Relaxed structures from a DFT study of interstitial Zn at the As core of the 90° Shockley partial in GaAs (F-43m)

They can include metastable forms and reference structures, such as a clean host or a free molecule. Learned potentials proposed many of the starting structures, and made any amorphous part.

The defect in the dipole's cell (As288Ga288Zn), relaxed in r2SCAN:
577
Lattice="19.6274 -19.6999 0.0151 21.968 19.6999 -0.0305 0 0 16.0337" pbc="T T T"
As 20.426 -16.824 0.017
Ga 22.712 -15.984 0.013
As 15.671 -13.531 0.017
As 22.613 -13.532 0.008
Ga 17.99 -12.712 0.014
As 10.975 -10.285 0.022
As 17.967 -10.254 0.009
Ga 20.287 -9.434 0.005
As 20.328 -6.979 0.005
Ga 15.7 -6.16 0.001
Ga 29.493 -6.204 -0.002
Ga 8.604 -6.123 0.012
Ga 22.648 -6.149 0
As 8.518 -3.658 0.014
As 15.823 -3.7 -0.001
As 22.767 -3.697 0.003
Ga 31.805 -3.087 -0.003
Ga 3.842 -2.868 0.008
Ga 18.185 -2.889 0.003
As 18.505 -0.443 0.003
As 38.258 -0.449 0.007
Ga 1.174 0.429 0.025
Ga 20.837 0.406 -0.006
As 35.435 2.846 0.038
As 21.121 2.852 -0.005
As 14.336 2.997 -0.008
Ga 30.574 3.564 -0.007
Ga 16.629 3.744 -0.007
Ga 23.456 3.687 -0.013
Ga 37.743 3.715 0.001
As 23.575 6.145 -0.011
As 16.702 6.176 -0.008
Ga 32.923 6.909 0.009
Ga 19.002 6.973 -0.004
Ga 25.901 6.975 -0.012
As 19.033 9.416 -0.001
As 25.947 9.439 -0.015
Ga 21.331 10.244 -0.013
Ga 28.269 10.265 -0.017
As 21.309 12.699 -0.018
As 28.255 12.732 -0.022
Ga 23.606 13.534 -0.018
As 23.512 15.992 -0.025
Ga 18.894 16.782 -0.014
As 3.508 -0.412 0.068
Ga 7.9 0.432 0.057
As 32.201 -0.694 0.17
Ga 13.882 0.614 0.247
As 34.399 -0.731 1.344
Ga 11.611 0.623 1.335
Ga 12.177 -6.076 1.946
As 12.236 -3.585 1.861
Ga 35.074 -3.063 1.888
As 10.948 2.942 1.901
Ga 8.692 7.032 1.949
As 16.967 -16.812 2.035
Ga 19.273 -15.983 2.028
As 19.16 -13.533 2.019
As 26.034 -13.49 1.991
Ga 14.447 -12.768 2.025
Ga 21.463 -12.707 2.012
As 14.459 -10.281 2.013
As 21.437 -10.255 2.009
As 28.299 -10.242 1.987
Ga 30.606 -9.48 1.996
Ga 9.809 -9.407 2.017
Ga 16.791 -9.45 2.016
Ga 23.74 -9.418 2.008
As 30.595 -7.06 2.001
As 16.839 -6.98 2.02
As 23.777 -6.972 2.006
As 9.83 -6.91 2.009
Ga 32.905 -6.354 2.012
Ga 19.177 -6.166 2.012
Ga 26.085 -6.146 1.999
As 32.856 -3.957 2.011
As 5.047 -3.672 2.018
As 19.302 -3.707 2.02
As 26.186 -3.703 2
Ga 21.645 -2.872 2.008
Ga 28.492 -2.864 2.001
Ga 14.67 -2.837 1.983
As 21.92 -0.422 2.011
As 28.718 -0.441 1.957
Ga 17.47 0.41 2.021
Ga 24.271 0.417 1.981
Zn 30.98 0.405 1.957
Ga 39.355 0.456 1.965
As 31.683 2.758 2.021
As 4.228 2.88 2.005
As 17.7 2.859 1.996
As 24.598 2.865 1.984
Ga 20.011 3.683 2
Ga 26.97 3.673 1.96
Ga 6.478 3.775 1.964
Ga 13.197 3.829 1.971
As 34.098 6.028 2.018
As 20.124 6.137 1.997
As 27.063 6.145 1.979
As 13.259 6.247 1.994
Ga 29.41 6.95 1.965
Ga 15.572 6.981 1.995
Ga 22.437 6.965 1.991
As 15.585 9.415 1.993
As 22.483 9.422 1.986
As 29.451 9.438 1.976
Ga 17.881 10.226 1.999
Ga 24.793 10.261 1.988
As 17.859 12.674 1.998
As 24.78 12.723 1.985
Ga 20.146 13.499 1.982
Ga 27.093 13.563 1.988
As 20.064 15.954 1.973
Ga 22.331 16.809 1.975
As 22.031 19.27 1.98
Ga 7.362 -2.801 2.057
As 15.164 -0.414 2.062
Ga 4.672 0.441 2.061
Ga 34.1 3.497 2.052
As 7.052 -0.343 2.196
As 11.753 -0.371 3.667
Ga 34.107 -0.349 3.671
Ga 11.174 -2.773 3.916
Ga 9.847 3.827 3.934
As 9.841 6.254 3.945
As 20.425 -16.829 4.034
Ga 22.714 -15.981 4.025
As 15.659 -13.56 4.03
As 22.611 -13.532 4.018
Ga 17.978 -12.729 4.024
Ga 24.902 -12.694 4.01
As 10.967 -10.273 4.019
As 17.962 -10.271 4.018
As 24.875 -10.249 4.01
Ga 13.29 -9.418 4.008
Ga 20.282 -9.444 4.014
Ga 27.173 -9.428 3.998
As 20.329 -6.989 4.013
As 27.191 -6.992 4.005
As 13.321 -6.922 3.986
Ga 29.495 -6.215 4.01
Ga 15.676 -6.135 4.022
Ga 22.646 -6.149 4.009
Ga 8.677 -6.023 4.019
As 29.533 -3.786 4.012
As 15.77 -3.664 4.031
As 22.769 -3.698 4.011
As 36.26 -3.717 3.971
As 8.704 -3.509 4.025
Ga 31.826 -3.047 4.025
Ga 3.818 -2.884 4.013
Ga 18.152 -2.874 4.02
Ga 25.09 -2.859 4.002
As 31.817 -0.626 3.982
As 38.32 -0.457 3.957
As 3.493 -0.424 4.015
As 25.341 -0.411 4.004
Ga 1.174 0.426 3.994
Ga 20.821 0.408 4.031
Ga 27.672 0.414 3.958
As 14.275 2.88 3.959
As 21.13 2.855 4.003
As 28.082 2.86 3.986
As 7.566 3.004 3.989
Ga 16.578 3.677 3.995
Ga 23.467 3.693 3.991
Ga 30.472 3.67 3.954
Ga 37.729 3.683 4.023
As 16.681 6.125 3.992
As 30.545 6.141 3.991
As 23.586 6.154 3.993
Ga 18.984 6.946 3.999
Ga 32.898 6.931 3.989
Ga 12.135 7.038 3.998
Ga 25.917 6.983 3.985
As 19.022 9.397 3.995
As 12.136 9.464 3.995
As 25.968 9.454 3.988
Ga 14.452 10.206 4.005
Ga 21.326 10.218 3.988
Ga 28.297 10.294 3.981
As 14.447 12.634 4.005
As 21.305 12.669 3.977
As 28.312 12.781 3.983
Ga 16.707 13.514 3.988
Ga 23.598 13.516 3.985
As 23.497 15.973 3.978
Ga 18.908 16.777 3.963
As 18.471 -0.426 4.072
Ga 14.052 0.415 4.057
As 35.41 2.804 4.118
Ga 8.067 0.623 4.262
Ga 36.13 0.427 4.577
Ga 10.324 0.619 5.349
As 10.935 2.94 5.913
Ga 19.24 -16.015 6.045
As 19.139 -13.56 6.029
As 26.045 -13.479 6.024
Ga 14.422 -12.785 6.025
Ga 21.449 -12.722 6.025
As 14.45 -10.295 6.011
As 21.429 -10.266 6.019
As 28.329 -10.216 5.997
Ga 16.783 -9.466 6.019
Ga 9.806 -9.407 6.021
Ga 23.734 -9.42 6.011
Ga 30.636 -9.421 6.012
As 16.841 -6.998 6.013
As 23.776 -6.97 6.014
As 30.662 -6.982 6.012
As 9.827 -6.912 6.023
Ga 19.177 -6.175 6.015
Ga 32.978 -6.21 6.021
Ga 12.172 -6.076 6.006
Ga 26.087 -6.139 6.009
As 33.037 -3.757 6.022
As 5.024 -3.703 6.009
As 19.306 -3.717 6.013
As 26.189 -3.689 6.013
As 12.227 -3.581 6.002
Ga 21.647 -2.879 6.015
Ga 28.5 -2.863 6.009
Ga 7.331 -2.829 6.011
As 21.938 -0.43 6.022
As 28.717 -0.408 6.009
Ga 4.506 0.441 6.045
Ga 24.263 0.428 6.013
Ga 31.045 0.393 5.999
Ga 39.419 0.354 5.961
As 31.585 2.818 5.983
As 4.232 2.893 6.012
As 17.682 2.851 6.006
As 24.585 2.874 6.006
Ga 34.009 3.584 6.038
Ga 13.225 3.734 5.97
Ga 20.005 3.672 6.004
Ga 26.943 3.699 5.992
Ga 6.495 3.783 6.018
As 20.122 6.129 6.001
As 34.045 6.08 6.007
As 13.251 6.177 5.987
As 27.052 6.164 6
Ga 15.561 6.945 5.995
Ga 8.71 7.044 5.964
Ga 22.437 6.958 5.999
Ga 29.391 6.985 5.995
As 15.59 9.378 5.993
As 22.479 9.416 5.996
As 29.442 9.46 5.997
Ga 17.878 10.218 5.991
Ga 24.792 10.245 5.994
As 17.856 12.668 5.989
As 24.77 12.707 5.99
Ga 20.156 13.466 5.979
Ga 27.083 13.537 5.985
As 20.069 15.908 5.954
Ga 22.335 16.789 5.986
As 22.111 19.256 5.995
As 16.938 -16.904 6.052
Ga 35.351 -2.976 6.127
Ga 14.635 -2.807 6.057
As 6.796 -0.408 6.095
Ga 17.313 0.411 6.075
As 14.915 -0.352 6.197
As 35.991 -0.622 6.781
As 10.198 -0.397 7.668
Ga 10.835 -2.798 7.917
As 38.236 -0.641 7.866
As 32.14 -0.482 7.938
Ga 9.861 3.793 7.93
As 20.438 -16.837 8.033
Ga 22.721 -15.983 8.031
As 15.586 -13.658 8.027
As 22.618 -13.531 8.024
Ga 17.923 -12.783 8.026
Ga 24.899 -12.657 8.015
As 10.96 -10.262 8.034
As 17.935 -10.306 8.025
As 24.883 -10.218 8.013
Ga 20.261 -9.463 8.022
Ga 13.295 -9.443 8.013
Ga 27.188 -9.402 7.998
As 13.348 -6.963 7.99
As 20.316 -7 8.023
As 27.221 -6.959 8.006
Ga 15.696 -6.163 8.018
Ga 22.638 -6.158 8.02
Ga 29.53 -6.162 8.009
Ga 8.604 -6.128 8.028
As 8.518 -3.663 8.032
As 15.821 -3.702 8.016
As 22.761 -3.702 8.024
As 29.605 -3.713 8.002
Ga 3.842 -2.878 8.026
Ga 18.183 -2.889 8.022
Ga 25.086 -2.86 8.02
Ga 31.912 -2.944 8.007
As 18.508 -0.443 8.024
As 25.34 -0.408 8.03
Ga 20.841 0.408 8.023
Ga 27.668 0.43 8.031
As 7.617 2.899 8.001
As 21.125 2.855 8.014
As 28.066 2.872 8.015
As 14.338 2.996 8.007
Ga 37.598 3.537 8.003
Ga 16.634 3.74 8.007
Ga 23.461 3.691 8.018
Ga 30.451 3.672 8.005
As 23.576 6.149 8.011
As 30.539 6.143 8.01
As 9.83 6.223 7.962
As 16.706 6.171 8.005
Ga 32.887 6.946 8.016
Ga 12.129 7.001 7.987
Ga 19.005 6.974 8.001
Ga 25.905 6.969 8.014
As 12.128 9.43 7.992
As 19.033 9.419 7.999
As 25.946 9.434 8.007
Ga 14.443 10.165 7.991
Ga 21.335 10.236 8.002
Ga 28.27 10.257 8.01
As 14.446 12.587 7.988
As 21.31 12.687 7.998
As 28.254 12.726 8.001
Ga 16.734 13.367 8.047
Ga 23.608 13.52 7.998
As 23.513 15.976 7.993
Ga 18.969 16.636 8.001
As 36.338 -3.912 8.126
As 3.517 -0.419 8.094
Ga 1.185 0.416 8.054
Ga 7.905 0.431 8.085
As 35.136 2.765 8.08
Ga 34.399 0.397 8.295
Ga 13.885 0.614 8.26
Ga 11.613 0.621 9.356
As 12.236 -3.586 9.877
Ga 31.076 0.393 9.93
As 10.949 2.939 9.919
As 21.945 19.247 9.947
As 16.923 -16.862 10.016
Ga 19.244 -16.011 10.017
As 19.138 -13.558 10.024
As 26.038 -13.487 10.005
Ga 14.433 -12.776 10.035
Ga 21.449 -12.719 10.021
As 14.454 -10.288 10.023
As 21.433 -10.264 10.022
As 28.305 -10.234 10
Ga 16.785 -9.456 10.029
Ga 30.611 -9.471 10.011
Ga 9.804 -9.403 10.045
Ga 23.74 -9.418 10.02
As 16.837 -6.985 10.034
As 23.786 -6.968 10.02
As 30.609 -7.045 10.012
As 9.827 -6.908 10.03
Ga 32.924 -6.355 9.999
Ga 19.175 -6.169 10.028
Ga 12.175 -6.076 9.962
Ga 26.098 -6.135 10.013
As 32.911 -3.948 9.983
As 5.044 -3.675 10.04
As 19.3 -3.708 10.037
As 26.208 -3.685 10.016
Ga 21.642 -2.87 10.031
Ga 28.528 -2.867 10.011
Ga 14.668 -2.837 9.998
As 21.92 -0.42 10.046
As 28.763 -0.413 10.039
Ga 17.466 0.412 10.037
Ga 39.216 0.396 9.962
As 31.613 2.815 10.018
As 4.235 2.878 10.019
As 17.7 2.86 10.014
As 24.593 2.87 10.029
Ga 20.012 3.686 10.018
Ga 6.482 3.777 9.98
Ga 13.198 3.823 9.987
As 20.124 6.138 10.009
As 34.049 6.111 10.043
As 13.259 6.24 10.01
As 27.058 6.15 10.027
Ga 8.695 7.037 9.963
Ga 15.572 6.967 10.01
Ga 22.436 6.969 10.015
Ga 29.405 6.95 10.041
As 15.588 9.397 10.007
As 22.48 9.426 10.011
As 29.448 9.437 10.019
Ga 17.893 10.178 10.023
Ga 24.793 10.259 10.012
As 17.883 12.61 10.044
As 24.777 12.722 10.008
Ga 20.158 13.465 10.018
Ga 27.091 13.561 10.01
As 20.082 15.912 10.033
Ga 22.333 16.794 9.994
Ga 35.139 -3.08 10.099
Ga 7.36 -2.805 10.076
As 15.161 -0.414 10.078
Ga 4.666 0.436 10.088
Ga 24.271 0.423 10.054
Ga 34.025 3.631 10.072
Ga 26.962 3.682 10.051
As 7.048 -0.346 10.22
As 34.587 -0.685 10.481
As 32.376 -0.674 11.7
As 11.753 -0.373 11.684
Ga 11.175 -2.774 11.933
As 20.411 -16.83 12.026
Ga 22.706 -15.984 12.028
As 15.668 -13.547 12.032
As 22.606 -13.534 12.026
Ga 17.985 -12.723 12.032
Ga 24.899 -12.693 12.021
As 17.968 -10.266 12.028
As 24.878 -10.245 12.022
Ga 13.294 -9.413 12.022
Ga 20.287 -9.441 12.027
Ga 27.177 -9.42 12.01
As 20.335 -6.985 12.026
As 27.205 -6.98 12.017
As 13.322 -6.919 12
Ga 29.511 -6.189 12.017
Ga 15.677 -6.132 12.035
Ga 22.653 -6.146 12.023
Ga 8.677 -6.023 12.042
As 15.769 -3.662 12.046
As 22.779 -3.695 12.022
As 29.546 -3.749 12.031
As 8.704 -3.509 12.044
Ga 31.858 -3.071 11.976
Ga 3.811 -2.878 12.031
Ga 18.15 -2.872 12.036
Ga 25.103 -2.853 12.027
As 38.26 -0.466 11.998
As 3.439 -0.424 12.02
As 25.413 -0.412 12.037
Ga 1.093 0.415 11.994
As 14.273 2.877 11.977
As 21.125 2.859 12.026
As 35.409 2.853 12.015
As 7.564 3.002 12.005
Ga 16.575 3.676 12.014
Ga 23.463 3.698 12.032
Ga 37.723 3.697 12.004
Ga 9.845 3.824 11.95
As 16.679 6.123 12.013
As 30.572 6.083 12.05
As 9.837 6.25 11.959
As 23.581 6.159 12.02
Ga 18.987 6.928 12.02
Ga 12.131 7.031 12.011
Ga 25.911 6.989 12.025
As 19.031 9.371 12.022
As 12.129 9.454 12.008
As 25.966 9.459 12.015
Ga 14.447 10.19 12.011
Ga 21.325 10.219 12.019
Ga 28.296 10.299 12.015
As 14.438 12.613 12.007
As 21.305 12.673 12.023
As 28.311 12.784 12.008
Ga 16.721 13.425 12.033
Ga 23.595 13.523 12.008
As 23.492 15.982 12.006
Ga 18.892 16.765 12.006
As 10.965 -10.259 12.051
As 36.29 -3.837 12.082
As 18.46 -0.423 12.09
Ga 14.05 0.413 12.076
Ga 20.807 0.412 12.054
Ga 35.994 0.449 12.067
As 28.115 2.825 12.055
Ga 30.52 3.579 12.073
Ga 32.899 6.953 12.05
Ga 27.797 0.356 12.157
Ga 8.066 0.621 12.282
Ga 10.321 0.619 13.362
As 10.932 2.939 13.93
As 16.95 -16.832 14.047
Ga 19.257 -15.996 14.041
As 19.154 -13.541 14.04
As 26.034 -13.487 14.038
Ga 14.48 -12.729 14.039
Ga 21.46 -12.713 14.036
As 14.474 -10.256 14.024
As 21.435 -10.259 14.033
As 28.311 -10.235 14.012
Ga 16.805 -9.441 14.032
Ga 23.738 -9.419 14.024
Ga 30.614 -9.447 14.024
As 16.851 -6.979 14.026
As 23.779 -6.971 14.027
As 30.621 -7.018 14.026
As 9.829 -6.912 14.046
Ga 32.931 -6.279 14.02
Ga 19.187 -6.164 14.028
Ga 12.174 -6.077 14.025
Ga 26.088 -6.144 14.022
As 32.923 -3.857 14.017
As 5.023 -3.693 14.024
As 19.312 -3.708 14.026
As 26.193 -3.703 14.024
As 12.227 -3.582 14.019
Ga 21.654 -2.874 14.027
Ga 35.147 -2.924 14.04
Ga 7.329 -2.822 14.027
Ga 28.478 -2.805 14.027
As 29.093 -0.464 14.036
As 21.941 -0.426 14.029
As 35.003 -0.446 14.012
Ga 32.634 0.322 13.991
Ga 4.482 0.438 14.045
Ga 24.274 0.416 14.019
Ga 39.328 0.421 14.018
As 31.876 2.727 14.024
As 4.217 2.891 14.022
As 17.674 2.851 14.026
As 24.603 2.867 14.026
Ga 34.194 3.637 14.046
Ga 13.223 3.733 13.987
Ga 19.997 3.671 14.026
Ga 26.974 3.687 14.042
Ga 6.483 3.777 14.03
As 20.117 6.126 14.028
As 34.13 6.116 14.032
As 13.247 6.176 14.003
As 27.061 6.156 14.025
Ga 15.555 6.949 14.014
Ga 8.699 7.031 13.978
Ga 22.429 6.96 14.022
Ga 29.407 6.963 14.028
As 15.583 9.383 14.013
As 22.477 9.418 14.021
As 29.45 9.446 14.018
Ga 17.885 10.183 14.019
Ga 24.787 10.255 14.015
As 17.874 12.621 14.02
As 24.769 12.717 14.01
Ga 20.143 13.503 14.016
Ga 27.08 13.548 14.003
As 20.052 15.963 14.014
Ga 22.324 16.814 14.01
As 22.036 19.277 14.015
Ga 9.809 -9.407 14.054
Ga 14.634 -2.807 14.074
As 6.778 -0.404 14.103
Ga 17.304 0.411 14.094
As 14.909 -0.353 14.216
As 10.194 -0.395 15.68
Ga 10.835 -2.795 15.932
Ga 27.756 0.337 15.913
Ga 9.857 3.793 15.946
Ga 24.893 -12.666 16.033
As 24.871 -10.23 16.031
Ga 13.302 -9.441 16.034
Ga 27.173 -9.425 16.017
As 13.352 -6.962 16.009
As 27.192 -6.991 16.026
As 29.507 -3.778 16.02
As 36.296 -3.842 15.992
Ga 25.091 -2.857 16.024
As 25.377 -0.416 16.005
Ga 35.981 0.448 15.979
As 28.142 2.809 16.008
As 7.61 2.9 16.015
As 30.583 6.074 15.999
As 9.827 6.224 15.978
Ga 12.127 7.004 16.003
As 12.126 9.434 16.008
Ga 14.44 10.188 16.012
As 14.43 12.613 16.012
Ga 16.718 13.423 16.006
